Relaxed structures from a DFT study of CH3CH(CH3)NCHCHNC(CH2)CH3 adsorbed on Al/Ni-terminated NiAl(110)

They can include metastable forms and reference structures, such as a clean host or a free molecule. Learned potentials proposed many of the starting structures, and made any amorphous part.

A slab (Al56C8H14N2Ni56), relaxed in rev-vdW-DF2 with the first 56 atoms held:
136
Lattice="14.112 0 0 -4.704 11.6418 0 0 0 25" pbc="T T F"
Ni 0 0 6
Ni 7.056 0 6
Al 4.704 0.832 6
Al 11.76 0.832 6
Ni 2.352 1.663 6
Ni 9.408 1.663 6
Al 0 2.495 6
Al 7.056 2.495 6
Ni 4.704 3.326 6
Ni 11.76 3.326 6
Al 2.352 4.158 6
Al 9.408 4.158 6
Ni 0 4.989 6
Ni 7.056 4.989 6
Al -2.352 5.821 6
Al 4.704 5.821 6
Ni 2.352 6.652 6
Ni 9.408 6.652 6
Al 0 7.484 6
Al 7.056 7.484 6
Ni -2.352 8.316 6
Ni 4.704 8.316 6
Al 2.352 9.147 6
Al 9.408 9.147 6
Ni 0 9.979 6
Ni 7.056 9.979 6
Al -2.352 10.81 6
Al 4.704 10.81 6
Ni 3.528 0 8.037
Ni 10.584 0 8.037
Al 1.176 0.832 8.037
Al 8.232 0.832 8.037
Ni 5.88 1.663 8.037
Ni 12.936 1.663 8.037
Al 3.528 2.495 8.037
Al 10.584 2.495 8.037
Ni 1.176 3.326 8.037
Ni 8.232 3.326 8.037
Al -1.176 4.158 8.037
Al 5.88 4.158 8.037
Ni 3.528 4.989 8.037
Ni 10.584 4.989 8.037
Al 1.176 5.821 8.037
Al 8.232 5.821 8.037
Ni -1.176 6.652 8.037
Ni 5.88 6.652 8.037
Al 3.528 7.484 8.037
Al 10.584 7.484 8.037
Ni 1.176 8.316 8.037
Ni 8.232 8.316 8.037
Al -1.176 9.147 8.037
Al 5.88 9.147 8.037
Ni -3.528 9.979 8.037
Ni 3.528 9.979 8.037
Al 1.176 10.81 8.037
Al 8.232 10.81 8.037
Ni 2.372 1.678 10.032
Al 0.028 2.524 10.047
Ni 4.697 3.314 10.035
Al 2.366 4.175 10.045
Ni 0.026 5.035 9.995
Ni 2.344 6.66 10.039
Al 7.035 7.473 10.041
Ni -2.345 8.334 10.04
Ni 4.675 8.284 10.018
Ni -0.003 9.99 10.046
Ni 2.337 11.631 10.027
Ni 14.091 0.032 10.125
Al 4.706 0.83 10.065
Al 11.779 0.822 10.145
Ni 9.391 1.634 10.078
Al 7.05 2.482 10.078
Al 9.425 4.157 10.082
Ni 7.062 4.962 10.057
Al 4.694 5.804 10.057
Al 11.742 5.827 10.098
Ni 9.411 6.645 10.062
Al -0.001 7.504 10.067
Al 2.337 9.145 10.063
Al 9.418 9.153 10.058
Ni 7.065 9.978 10.092
Al -2.349 10.825 10.059
Al 4.693 10.789 10.076
Ni 11.766 3.311 10.151
Ni 3.548 0.008 11.998
Ni 5.851 1.652 12.003
Ni 8.184 3.325 12.026
Ni 1.263 3.397 11.978
Al -1.093 4.29 12.047
Ni 3.509 4.99 11.996
Ni 5.843 6.599 11.988
Ni -1.165 6.723 12.001
Ni 1.17 8.331 12.006
Ni 8.206 8.299 11.952
Ni 3.481 9.924 11.999
Ni -3.513 10.019 11.988
Ni 13.129 1.854 12.105
Al 10.522 2.359 12.072
Al 8.184 5.876 12.112
Al 5.82 9.045 12.106
Ni 5.782 11.558 12.073
Al 8.163 0.775 12.167
Al 1.255 0.857 12.158
Al 3.542 2.499 12.223
Al 5.829 4.141 12.178
Ni 10.534 5.059 12.173
Al 1.182 5.861 12.211
Al 3.507 7.464 12.209
Al 10.583 7.557 12.164
Al -1.177 9.18 12.21
Al 8.24 10.737 12.211
Al 1.168 10.809 12.216
N 7.163 11.505 13.643
H 8.59 3.563 13.84
C 9.254 4.48 13.779
C 12.685 1.013 13.94
N 10.999 2.84 13.87
C 12.27 2.361 14.11
C 10.637 4.154 14.122
H 8.814 5.263 14.415
H 13.599 0.785 14.506
H 6.26 9.826 14.463
H -1.145 2.991 14.676
C 6.737 10.743 14.864
H 9.527 0.109 15.024
H -1.695 5.029 15.048
H 8.681 9.79 15.13
C 11.333 4.943 15.203
H 10.93 5.962 15.245
C 7.913 10.299 15.734
C 5.69 11.513 15.659
H 10.809 0.814 16.049
H 11.161 4.453 16.18
H 8.381 11.145 16.259
H 7.556 9.594 16.498
H 5.343 10.913 16.514

A slab (Al56C8H14N2Ni56), relaxed in rev-vdW-DF2 with the first 56 atoms held:
136
Lattice="14.112 0 0 -4.704 11.6418 0 0 0 25" pbc="T T F"
Ni 0 0 6
Ni 7.056 0 6
Al 4.704 0.832 6
Al 11.76 0.832 6
Ni 2.352 1.663 6
Ni 9.408 1.663 6
Al 0 2.495 6
Al 7.056 2.495 6
Ni 4.704 3.326 6
Ni 11.76 3.326 6
Al 2.352 4.158 6
Al 9.408 4.158 6
Ni 0 4.989 6
Ni 7.056 4.989 6
Al -2.352 5.821 6
Al 4.704 5.821 6
Ni 2.352 6.652 6
Ni 9.408 6.652 6
Al 0 7.484 6
Al 7.056 7.484 6
Ni -2.352 8.316 6
Ni 4.704 8.316 6
Al 2.352 9.147 6
Al 9.408 9.147 6
Ni 0 9.979 6
Ni 7.056 9.979 6
Al -2.352 10.81 6
Al 4.704 10.81 6
Ni 3.528 0 8.037
Ni 10.584 0 8.037
Al 1.176 0.832 8.037
Al 8.232 0.832 8.037
Ni 5.88 1.663 8.037
Ni 12.936 1.663 8.037
Al 3.528 2.495 8.037
Al 10.584 2.495 8.037
Ni 1.176 3.326 8.037
Ni 8.232 3.326 8.037
Al -1.176 4.158 8.037
Al 5.88 4.158 8.037
Ni 3.528 4.989 8.037
Ni 10.584 4.989 8.037
Al 1.176 5.821 8.037
Al 8.232 5.821 8.037
Ni -1.176 6.652 8.037
Ni 5.88 6.652 8.037
Al 3.528 7.484 8.037
Al 10.584 7.484 8.037
Ni 1.176 8.316 8.037
Ni 8.232 8.316 8.037
Al -1.176 9.147 8.037
Al 5.88 9.147 8.037
Ni -3.528 9.979 8.037
Ni 3.528 9.979 8.037
Al 1.176 10.81 8.037
Al 8.232 10.81 8.037
Al 4.698 0.818 10.035
Al 11.76 0.827 10.021
Ni 2.368 1.678 10.032
Ni 4.681 3.325 10.014
Al 2.349 4.169 10.042
Ni -0.008 4.995 10.046
Ni 2.343 6.647 10.05
Al 0.007 7.49 10.045
Al 7.046 7.481 10.048
Ni -2.338 8.333 10.024
Ni 4.694 8.298 10.032
Al 2.337 9.136 10.038
Ni -0.008 9.971 10.028
Ni 7.064 9.968 10.025
Ni -4.676 11.631 10.014
Ni 7.074 0.003 10.089
Al 0.003 2.503 10.052
Al 7.057 2.475 10.078
Ni 7.062 4.954 10.055
Al 4.698 5.816 10.061
Al 11.76 5.816 10.078
Ni 9.435 6.656 10.076
Al 9.415 9.162 10.064
Al -2.337 10.823 10.055
Al 4.711 10.806 10.084
Ni 9.419 1.69 10.227
Ni 11.722 3.319 10.197
Al 9.421 4.157 10.161
Ni 13.01 1.52 11.895
Ni 5.784 1.627 11.946
Ni 3.543 0.019 11.989
Ni 10.678 0.013 11.965
Ni 1.221 3.343 11.962
Ni 3.485 4.989 11.983
Ni -1.146 6.726 11.96
Ni 5.848 6.668 11.989
Ni 1.164 8.303 11.988
Ni 8.204 8.345 11.974
Ni 3.485 9.872 11.955
Ni -3.495 10.065 11.986
Ni 7.999 3.309 12.115
Al 5.772 4.182 12.147
Ni 10.564 5.332 12.143
Al 8.157 5.903 12.085
Al 1.22 0.864 12.191
Al 3.518 2.502 12.218
Al -1.092 4.153 12.176
Al 1.163 5.83 12.205
Al 3.51 7.451 12.208
Al 10.592 7.679 12.158
Al -1.165 9.185 12.202
Al 5.866 9.158 12.176
Al 1.152 10.775 12.161
Al 8.255 10.777 12.206
Al 8.247 0.668 12.256
Al 10.768 2.427 12.468
N 9.352 3.258 13.649
N 12.004 3.599 13.732
C 9.776 4.585 13.936
C 11.184 4.761 13.97
C 8.136 1.253 14.21
C 8.196 2.736 14.167
H -0.846 2.172 14.523
H 9.13 5.225 14.543
H 11.605 5.589 14.549
H 7.189 0.904 14.642
H 8.977 0.819 14.778
C 12.635 2.978 14.943
H 7.231 4.569 14.932
H 0.172 4.4 15.005
H 6.373 3.047 15.241
C 7.368 3.505 15.168
H 11.034 1.556 15.342
C -0.571 3.956 15.686
C 11.593 2.349 15.863
H 10.876 3.101 16.231
H 7.847 3.42 16.163
H -1.142 4.769 16.16
H -0.026 3.427 16.482
H 12.083 1.896 16.736

A slab (Al56C8H14N2Ni56), relaxed in rev-vdW-DF2 with the first 56 atoms held:
136
Lattice="14.112 0 0 -4.704 11.6418 0 0 0 25" pbc="T T F"
Ni 0 0 6
Ni 7.056 0 6
Al 4.704 0.832 6
Al 11.76 0.832 6
Ni 2.352 1.663 6
Ni 9.408 1.663 6
Al 0 2.495 6
Al 7.056 2.495 6
Ni 4.704 3.326 6
Ni 11.76 3.326 6
Al 2.352 4.158 6
Al 9.408 4.158 6
Ni 0 4.989 6
Ni 7.056 4.989 6
Al -2.352 5.821 6
Al 4.704 5.821 6
Ni 2.352 6.652 6
Ni 9.408 6.652 6
Al 0 7.484 6
Al 7.056 7.484 6
Ni -2.352 8.316 6
Ni 4.704 8.316 6
Al 2.352 9.147 6
Al 9.408 9.147 6
Ni 0 9.979 6
Ni 7.056 9.979 6
Al -2.352 10.81 6
Al 4.704 10.81 6
Ni 3.528 0 8.037
Ni 10.584 0 8.037
Al 1.176 0.832 8.037
Al 8.232 0.832 8.037
Ni 5.88 1.663 8.037
Ni 12.936 1.663 8.037
Al 3.528 2.495 8.037
Al 10.584 2.495 8.037
Ni 1.176 3.326 8.037
Ni 8.232 3.326 8.037
Al -1.176 4.158 8.037
Al 5.88 4.158 8.037
Ni 3.528 4.989 8.037
Ni 10.584 4.989 8.037
Al 1.176 5.821 8.037
Al 8.232 5.821 8.037
Ni -1.176 6.652 8.037
Ni 5.88 6.652 8.037
Al 3.528 7.484 8.037
Al 10.584 7.484 8.037
Ni 1.176 8.316 8.037
Ni 8.232 8.316 8.037
Al -1.176 9.147 8.037
Al 5.88 9.147 8.037
Ni -3.528 9.979 8.037
Ni 3.528 9.979 8.037
Al 1.176 10.81 8.037
Al 8.232 10.81 8.037
Ni 0.019 0.03 10.043
Ni 9.405 1.621 10.006
Ni 2.371 1.685 10.046
Al 7.034 2.461 10.023
Al 2.34 4.165 10.043
Ni 2.344 6.652 10.034
Al 9.413 9.196 10.034
Ni 0.016 9.983 10.022
Ni 7.041 9.958 10.028
Al -2.328 10.835 10.042
Ni 2.354 11.629 10.041
Al 4.713 0.834 10.067
Al 11.766 0.801 10.06
Al 0.016 2.508 10.06
Ni 4.697 3.331 10.055
Ni 11.753 3.318 10.078
Al 9.422 4.157 10.066
Ni -0.005 5.028 10.062
Ni 7.053 4.957 10.133
Al 4.712 5.81 10.094
Al 11.754 5.811 10.135
Ni 9.459 6.687 10.104
Al -0.013 7.488 10.106
Al 7.028 7.463 10.081
Ni -2.361 8.31 10.079
Ni 4.692 8.28 10.058
Al 2.354 9.139 10.065
Al 4.695 10.776 10.059
Ni 8.204 3.184 11.885
Ni 8.239 8.4 11.92
Ni 3.544 0.036 11.996
Ni 12.961 1.632 11.979
Ni 5.902 1.654 12.003
Ni 1.228 3.342 12
Ni 3.465 4.965 11.968
Al 8.275 5.911 12.045
Ni 1.194 8.349 12.009
Ni 3.533 9.942 12
Ni -3.492 10.072 11.956
Ni 5.873 11.539 11.986
Al 10.583 2.285 12.129
Al -1.076 4.084 12.125
Ni 5.864 6.566 12.126
Ni -1.193 6.679 12.118
Al -1.134 9.223 12.111
Al 8.235 0.764 12.207
Al 1.198 0.872 12.203
Al 3.554 2.498 12.218
Ni 10.667 4.635 12.155
Al 1.164 5.845 12.214
Al 3.493 7.467 12.183
Al 10.535 7.663 12.188
Al 5.877 9.099 12.178
Al 1.19 10.816 12.205
Al 8.247 10.819 12.194
Al 5.874 4.109 12.261
N -2.69 6.843 13.673
N 8.578 5.402 13.876
H 6.172 6.581 13.925
C 11.13 5.479 13.965
C 9.864 4.834 14.068
C 6.205 5.45 14.078
C 7.494 5.003 14.55
H 11.915 4.952 14.526
H -2.166 8.676 14.496
H 9.888 3.893 14.627
H 5.361 5.173 14.717
H -0.269 7.113 14.938
C -2.371 7.661 14.892
H 7.893 3.022 15.276
H 9.648 8.135 15.257
C -1.124 7.179 15.627
C 7.593 4.011 15.667
C 10.522 7.757 15.809
H -1.277 6.196 16.098
H 6.628 3.896 16.174
H 10.268 6.772 16.233
H 8.35 4.322 16.403
H -0.87 7.89 16.427
H -3.381 8.441 16.644

A slab (Al56C8H14N2Ni56), relaxed in rev-vdW-DF2 with the first 56 atoms held:
136
Lattice="14.112 0 0 -4.704 11.6418 0 0 0 25" pbc="T T F"
Ni 0 0 6
Ni 7.056 0 6
Al 4.704 0.832 6
Al 11.76 0.832 6
Ni 2.352 1.663 6
Ni 9.408 1.663 6
Al 0 2.495 6
Al 7.056 2.495 6
Ni 4.704 3.326 6
Ni 11.76 3.326 6
Al 2.352 4.158 6
Al 9.408 4.158 6
Ni 0 4.989 6
Ni 7.056 4.989 6
Al -2.352 5.821 6
Al 4.704 5.821 6
Ni 2.352 6.652 6
Ni 9.408 6.652 6
Al 0 7.484 6
Al 7.056 7.484 6
Ni -2.352 8.316 6
Ni 4.704 8.316 6
Al 2.352 9.147 6
Al 9.408 9.147 6
Ni 0 9.979 6
Ni 7.056 9.979 6
Al -2.352 10.81 6
Al 4.704 10.81 6
Ni 3.528 0 8.037
Ni 10.584 0 8.037
Al 1.176 0.832 8.037
Al 8.232 0.832 8.037
Ni 5.88 1.663 8.037
Ni 12.936 1.663 8.037
Al 3.528 2.495 8.037
Al 10.584 2.495 8.037
Ni 1.176 3.326 8.037
Ni 8.232 3.326 8.037
Al -1.176 4.158 8.037
Al 5.88 4.158 8.037
Ni 3.528 4.989 8.037
Ni 10.584 4.989 8.037
Al 1.176 5.821 8.037
Al 8.232 5.821 8.037
Ni -1.176 6.652 8.037
Ni 5.88 6.652 8.037
Al 3.528 7.484 8.037
Al 10.584 7.484 8.037
Ni 1.176 8.316 8.037
Ni 8.232 8.316 8.037
Al -1.176 9.147 8.037
Al 5.88 9.147 8.037
Ni -3.528 9.979 8.037
Ni 3.528 9.979 8.037
Al 1.176 10.81 8.037
Al 8.232 10.81 8.037
Ni 7.079 0.012 10.02
Ni 9.408 1.651 10.046
Ni 11.753 3.299 10.044
Ni 4.73 3.36 10.013
Al 2.369 4.179 10.041
Ni 0 4.987 10.023
Ni 7.06 4.987 10.039
Al 11.733 5.786 10.026
Ni 9.373 6.623 10.011
Al 7.037 7.473 10.049
Ni 4.703 8.334 10.037
Ni 7.041 9.963 10.032
Al 11.761 0.812 10.056
Al 4.713 0.859 10.076
Ni 2.342 1.66 10.085
Al -0.009 2.497 10.064
Al 7.069 2.5 10.061
Al 9.402 4.139 10.067
Al 4.711 5.84 10.059
Ni 2.354 6.687 10.065
Al 0.014 7.497 10.087
Ni -2.371 8.316 10.13
Al 9.39 9.13 10.076
Al 2.341 9.151 10.115
Ni 0.014 10.017 10.092
Al 4.708 10.813 10.062
Ni -4.672 11.619 10.129
Al -2.365 10.81 10.153
Ni -1.244 6.545 11.907
Ni 12.91 1.635 11.983
Ni 5.928 1.734 11.999
Ni 8.237 3.32 12.005
Ni 1.206 3.369 11.954
Ni 10.582 4.927 11.996
Ni 3.547 5.049 11.985
Ni 5.891 6.658 12.001
Ni 8.152 8.247 11.983
Ni 3.573 10.017 11.996
Ni 5.871 11.64 11.998
Ni 3.609 0.079 12.071
Al 3.587 2.598 12.095
Al 1.174 5.793 12.139
Al 10.516 7.348 12.107
Al -1.101 9.185 12.067
Al 1.244 10.889 12.121
Al 8.243 0.844 12.221
Al 1.155 0.936 12.197
Al 10.582 2.47 12.21
Al -1.167 4.113 12.195
Al 5.892 4.19 12.208
Al 8.225 5.786 12.211
Al 3.57 7.513 12.175
Ni 1.179 8.238 12.175
Al 5.873 9.148 12.225
Ni -3.653 9.767 12.159
Al 8.176 10.782 12.154
N 2.202 0.199 13.651
N -1.427 9.061 13.946
C -3.281 10.676 13.967
C 0.705 8.055 14.219
C -2.778 9.364 14.15
H 3.06 1.918 14.436
H 1.24 9.01 14.364
H -4.221 10.868 14.504
C -0.693 8.168 14.598
H -3.392 8.674 14.74
H 1.228 7.26 14.763
C 2.61 0.995 14.855
H 4.544 0.027 15.03
H 0.644 1.907 15.104
H -2.19 6.798 15.329
C 3.681 0.276 15.666
C 1.422 1.423 15.717
C -1.289 7.325 15.685
H -0.568 6.582 16.045
H -1.417 10.987 16.105
H 0.972 0.573 16.251
H 4.027 0.917 16.49
H 1.76 2.146 16.474
H -1.592 7.959 16.536
